Relaxed surfaces of TeZnLi4O6 (C2)

Miller indices refer to the conventional cell with roughly a = 5.2 Å, b = 8.9 Å, c = 5.2 Å, beta = 110.8°. A slab's termination, or an adsorbate's site, needn't be the most stable one. Unless it was free, the lattice is the bulk crystal's, which may come from another functional.

A (110) slab (12 Li, 18 O, 3 Te and 3 Zn atoms), relaxed in r2SCAN with the first 12 atoms held:
36
Lattice="5.1416 0 0 0.9121 5.0776 0 0 0 26.5517" pbc="T T F"
O 5.254 4.398 11.402
Zn 0.912 2.465 11.604
O 1.573 0.547 12.062
Li 3.483 3.77 12.316
O 4.358 1.737 12.678
Te 5.142 0.004 13.032
O 1.712 3.34 13.338
Li 2.571 1.339 13.761
O 4.481 4.559 14.013
Li 5.142 2.613 14.457
O 0.784 0.643 14.681
Li 2.571 3.883 15.15
O 1.003 1.457 7.192
Zn 2.567 4.767 7.478
O 3.297 3 7.767
Li 4.376 1.275 8.026
O 0.967 4.039 8.495
Te 1.771 2.319 8.732
O 2.694 0.629 9.047
Li 4.366 3.755 9.394
O 5.365 1.775 9.77
Li 1.778 4.907 10.196
O 2.577 2.954 10.411
Li 3.583 1.201 10.751
Zn 4.217 0.139 15.826
O 3.442 2.042 15.765
O 0.633 3.306 16.318
Li 1.657 1.441 16.492
O 3.41 4.473 17.024
Te 4.235 2.758 17.398
O 5.135 1.038 17.693
Li 1.604 4.171 17.795
O 2.751 2.108 18.386
Li 3.53 0.258 18.542
O 5.147 3.523 18.89
Li 1.094 2.013 19.089

A (10-1) slab (20 Li, 30 O, 5 Te and 5 Zn atoms), relaxed in r2SCAN:
60
Lattice="5.8899 0 0 0 8.9129 0 0 0 23.1545" pbc="T T F"
O 5.431 3.04 6.94
O 3.046 0.053 7.17
Zn 4.356 1.378 7.188
Li 1.355 4.479 7.234
O 2.976 5.809 7.204
Li 1.717 7.666 7.248
Li 1.675 1.349 7.315
O 5.666 5.678 7.28
Li 4.338 7.51 7.251
O 2.829 3.148 7.356
Te 4.231 4.433 7.448
O 0.077 0.031 7.481
Li 2.997 0.007 9.164
O 4.388 4.41 9.314
Te 0.033 0.007 9.397
O 1.412 1.372 9.445
O 4.558 1.369 9.433
Zn 0.025 5.953 9.413
O 1.4 7.526 9.367
O 4.568 7.514 9.438
Li 2.844 2.874 9.47
Li 2.914 6.123 9.529
Li 5.847 2.928 9.595
O 1.427 4.478 9.647
O 0.042 8.907 11.325
O 2.85 3.076 11.53
Zn 1.497 1.44 11.577
Li 4.442 1.43 11.577
O 0.144 3.076 11.624
Li 4.442 4.426 11.577
Te 1.497 4.469 11.577
O 0.114 5.82 11.585
O 2.88 5.82 11.57
Li 1.497 7.469 11.577
Li 4.442 7.481 11.577
O 2.953 8.907 11.83
O 1.567 4.478 13.507
Li 3.037 2.928 13.559
Li 0.08 6.123 13.626
O 1.582 1.372 13.71
O 4.326 1.369 13.721
Li 0.15 2.874 13.685
Zn 2.969 5.953 13.742
O 4.316 7.514 13.717
Te 2.961 0.007 13.757
O 4.496 4.41 13.841
O 1.595 7.526 13.788
Li 5.887 0.007 13.99
O 2.917 0.031 15.674
Te 4.653 4.433 15.706
Li 1.319 1.349 15.839
O 0.165 3.148 15.798
Li 1.639 4.479 15.92
O 3.218 5.678 15.874
Li 4.546 7.51 15.903
Li 1.277 7.666 15.907
O 5.838 0.053 15.984
Zn 4.528 1.378 15.966
O 0.018 5.809 15.95
O 3.453 3.04 16.214

A (110) slab (24 Li, 36 O, 6 Te and 6 Zn atoms), relaxed in r2SCAN with the first 26 atoms held:
72
Lattice="6.6083 0 0 -0.0269 7.9012 0 0 0 27.0746" pbc="T T F"
Li 1.311 3.441 11.402
Li 4.602 7.391 11.402
O 5.973 3.944 11.924
O 2.655 7.894 11.924
Zn 0.686 0.616 12.126
Zn 3.977 4.566 12.126
O 5.397 1.336 12.585
O 2.08 5.287 12.585
Li 3.334 1.756 12.839
Li 0.016 5.706 12.839
O 1.212 2.385 13.201
O 4.502 6.336 13.201
Te 5.987 2.892 13.555
Te 2.669 6.842 13.555
O 4.137 3.392 13.861
O 0.819 7.343 13.861
Li 5.368 0.062 14.284
Li 2.05 4.013 14.284
O 3.302 0.484 14.536
O 6.592 4.435 14.536
Li 1.383 1.222 14.98
Li 4.674 5.173 14.98
O 5.976 1.881 15.204
O 2.659 5.831 15.204
Li 4.004 2.385 15.673
Li 0.687 6.335 15.673
Li 5.078 5.074 7.418
O 6.436 1.184 7.655
O 3.213 5.201 7.655
Zn 4.658 1.787 7.995
Zn 1.415 5.771 7.953
O 6.206 6.352 8.063
O 2.854 2.428 8.173
Li 0.851 2.618 8.557
O 5.149 3.641 8.768
Li 3.67 6.859 8.857
O 1.841 7.469 8.943
Te 0.009 0.02 9.185
Te 3.296 3.983 9.221
O 4.73 0.411 9.515
O 1.414 4.355 9.456
Li 2.665 1.102 10.123
Li 6.034 4.988 10.139
O 0.582 1.542 10.217
O 3.845 5.512 10.238
Li 5.331 2.284 10.843
O 3.329 2.924 10.815
Li 1.954 6.285 10.847
O 6.561 6.849 10.782
O 2.017 2.838 16.138
O 5.361 6.8 16.166
Zn 3.417 7.44 16.423
Zn 0.064 3.482 16.487
O 1.513 0.251 16.74
O 4.791 4.216 16.787
Li 5.967 0.654 17.149
Li 2.706 4.592 17.221
O 3.936 1.326 17.428
O 0.628 5.3 17.424
Te 2.091 1.778 17.83
Te 5.375 5.746 17.893
O 0.214 2.206 18.145
O 3.503 6.236 18.06
Li 1.539 6.847 18.3
Li 4.527 3.165 18.556
O 2.587 3.334 18.747
O 5.846 7.358 18.788
Li 0.716 3.969 19.099
Li 3.889 7.839 19.102
O 2.1 0.592 19.321
O 5.515 4.612 19.357
Li 0.259 0.748 19.603

A (11-1) slab (12 Li, 18 O, 3 Te and 3 Zn atoms), relaxed in r2SCAN with the first 12 atoms held:
36
Lattice="5.1588 0 0 1.7092 5.6364 0 0 0 25.4066" pbc="T T F"
O 4.42 4.883 10.965
Li 1.754 1.084 11.435
Zn 2.649 3.89 11.416
O 6.047 3 12.139
O 6.805 5.617 12.068
Li 4.41 1.843 12.682
Te 5.232 4.671 12.698
O 2.756 0.714 13.275
O 3.666 3.699 13.284
Li 1.819 2.628 13.973
Li 2.665 5.449 13.977
O 6.025 4.464 14.441
O 1.618 2.596 7.139
Zn 5.187 1.707 7.694
Li 5.767 4.4 7.831
O 3.58 0.748 8.157
O 4.153 3.398 8.209
Te 2.615 2.385 8.766
Li 3.576 5.124 9.164
O 1.122 1.305 9.406
O 1.82 4.037 9.407
Li 4.374 0.35 10.225
Li 5.224 3.107 10.273
O 3.424 2.143 10.496
O 5.355 1.568 14.779
Zn 3.577 0.655 15.268
Li 4.327 3.408 15.38
O 2.545 2.374 15.843
O 3.525 5.328 15.882
Li 1.763 4.184 16.319
Te 1.015 1.37 16.597
O 4.595 0.34 17.048
O 5.293 3.011 17.087
Li 4.687 5.042 17.641
Li 3.636 1.958 17.735
O 1.99 1.074 18.153

A (131) slab (20 Li, 30 O, 5 Te and 5 Zn atoms), relaxed in r2SCAN with the first 12 atoms held:
60
Lattice="6.6083 0 0 2.6661 8.0685 0 0 0 22.9341" pbc="T T F"
O 5.991 4.703 11.313
O 4.772 0.618 11.438
Li 1.355 4.027 11.444
Te 6.605 0.001 11.47
Li 2.65 1.344 11.464
O 7.195 1.834 11.471
Zn 5.298 2.688 11.463
Li 3.976 5.38 11.471
O 8.666 6.241 11.485
Li 6.6 6.733 11.495
O 4.513 7.483 11.465
O 3.301 3.323 11.621
O 1 2.199 7.095
O 3.411 3.176 7.129
O 4.485 0.736 7.238
Zn 1.454 4.202 7.217
O 2.098 5.976 7.224
Li 2.651 7.747 7.166
O 4.661 7.755 7.235
Li 5.387 2.677 7.326
Li 3.898 5.238 7.287
Li 6.865 6.693 7.283
Te 2.729 1.431 7.403
O 5.989 4.688 7.447
Li 2.056 6.034 9.238
O 2.687 1.421 9.281
Zn 4.622 7.355 9.336
Li 4.689 0.573 9.362
Li 7.281 2.068 9.448
O 5.38 2.88 9.394
O 7.832 4.108 9.415
Te 5.996 4.713 9.364
O 4.148 5.312 9.363
O 6.528 6.578 9.374
O 2.689 8.054 9.524
Li 3.28 3.44 9.569
Li 4.577 0.7 13.437
Li 5.964 4.665 13.396
O 9.264 8.051 13.4
O 1.465 4.009 13.545
Li 4.643 7.512 13.5
O 2.709 1.496 13.554
O 5.142 2.74 13.554
Te 3.287 3.328 13.586
O 3.92 5.156 13.587
Zn 2.054 6.043 13.584
Li 7.182 1.984 13.714
O 6.565 6.731 13.658
O 3.311 3.317 15.505
Te 6.532 6.748 15.546
O 8.391 6.353 15.641
O 4.685 7.237 15.604
Li 0.126 0.028 15.652
Zn 2.401 1.379 15.716
O 7.198 1.903 15.702
Li 5.357 2.363 15.672
Li 7.698 3.781 15.68
Li 4.044 5.254 15.663
O 6.067 4.982 15.928
O 4.232 0.507 15.952

A (001) slab (24 Li, 36 O, 6 Te and 6 Zn atoms), relaxed in r2SCAN with the first 30 atoms held:
72
Lattice="5.1588 0 0 -0.0777 8.9798 0 0 0 28.7034" pbc="T T F"
Li 3.386 0.011 11.944
Li 0.832 1.53 11.944
Li 3.423 3.041 11.944
Li 0.768 4.501 11.944
Li 3.373 6.02 11.944
Li 0.805 7.531 11.944
O 2.679 1.561 13.217
O 5.06 2.903 13.216
O 0.061 6.051 13.217
O 2.442 7.393 13.216
O 5.038 0.175 13.269
O 2.42 4.665 13.269
Li 1.678 0.059 14.352
Te 4.246 1.557 14.352
Zn 1.662 3.058 14.352
Li 4.219 4.549 14.352
Te 1.627 6.046 14.352
Zn 4.203 7.548 14.352
O 3.433 2.926 15.435
O 0.815 7.416 15.435
O 3.478 0.191 15.486
O 0.66 1.603 15.488
O 0.86 4.68 15.486
O 3.2 6.092 15.488
Li 5.132 0.11 16.759
Li 2.477 1.57 16.759
Li 5.082 3.089 16.759
Li 2.514 4.6 16.759
Li 5.017 6.06 16.759
Li 2.463 7.579 16.759
Li 1.58 2.748 7.565
Li 4.414 4.449 7.58
Li 2.537 7.467 7.694
O 3.278 3.138 8.367
O 0.913 4.394 8.389
O 3.344 5.815 8.371
O 0.847 1.379 8.467
O 0.821 7.567 8.512
O 3.495 8.887 8.473
Zn 2.624 1.425 9.507
Te 2.498 4.495 9.517
Zn 5.09 6.046 9.518
Te -0.052 8.965 9.48
Li 5.118 2.919 9.629
Li 2.505 7.549 9.896
O 4.348 1.352 10.6
O 4.094 4.528 10.625
O 1.705 5.848 10.616
O 1.56 0.037 10.715
O 1.779 3.126 10.661
O 4.334 7.602 10.691
O 1.775 3.154 18.033
O 1.542 8.952 17.994
O 4.127 1.747 18.105
O 4.132 4.456 18.054
O 1.496 6.229 18.057
O 4.318 7.598 18.071
Li 0.809 1.561 18.812
Li 3.311 6.168 19.021
Zn 0.774 4.607 19.076
Te 3.332 3.097 19.215
Te 0.731 7.64 19.177
Zn 3.38 0.133 19.411
O 0.053 0.074 20.215
O 2.47 1.76 20.246
O 2.327 7.578 20.235
O 4.916 3.196 20.334
O 2.596 4.554 20.293
O 0.062 6.193 20.329
Li 0.745 1.646 21.024
Li 4.29 4.82 21.095
Li 1.801 6.047 21.096

A (22-1) slab (20 Li, 30 O, 5 Te and 5 Zn atoms), relaxed in r2SCAN with the first 23 atoms held:
60
Lattice="5.1588 0 0 0.8001 9.7262 0 0 0 26.1794" pbc="T T F"
O 1.847 9.236 11.017
Li 5.159 7.98 11.228
Zn 1.74 5.602 11.597
O 3.511 6.692 11.575
O 5.138 4.499 11.911
Li 3.501 3.221 11.954
O 1.847 1.949 12.054
Li 5.205 0.845 12.344
O 4.207 9.483 12.382
Li 2.554 8.195 12.731
O 0.737 6.931 12.878
Te 4.323 5.813 13.084
O 2.756 4.69 13.239
Li 0.91 3.434 13.45
Zn 2.649 1.055 13.82
O 4.42 2.146 13.797
O 1.688 9.679 14.134
Li 5.21 8.401 14.177
O 3.556 7.129 14.276
O 5.116 4.936 14.604
Li 1.756 6.025 14.566
Li 3.464 3.648 14.954
O 1.646 2.385 15.101
O 0.591 6.22 7.222
Zn 4.199 5.112 7.328
O 2.577 4.144 7.424
O 3.152 6.495 8.549
Li 4.78 7.485 8.504
Te 1.609 5.331 8.587
O 5.241 4.175 8.845
Li 3.119 2.945 8.948
O 1.696 1.46 9.353
Zn 5.196 0.503 9.532
O 4.379 9.123 9.672
O 0.869 6.604 9.89
Li 2.591 7.631 10.011
O 2.416 4.373 10.113
Li 4.245 5.357 10.164
Li 0.783 3.146 10.416
O 4.12 1.836 10.585
Te 2.609 0.656 10.853
Te 5.23 1.275 15.374
O 3.687 0.114 15.498
Li 2.546 8.537 15.634
Zn 4.358 6.259 16.039
O 1.005 7.262 15.981
Li 0.845 3.977 16.167
O 2.612 5.107 16.264
Li 2.661 1.474 16.526
O 4.36 2.587 16.458
O 0.971 0.422 16.819
Li 5.144 8.577 17.023
O 3.335 7.612 17.303
O 5.385 5.243 17.574
Te 1.808 6.346 17.575
Li 3.792 4.197 17.745
Li 2.184 8.985 18.204
O 0.907 7.675 18.604
Li 4.414 6.555 18.84
O 2.79 5.482 18.896
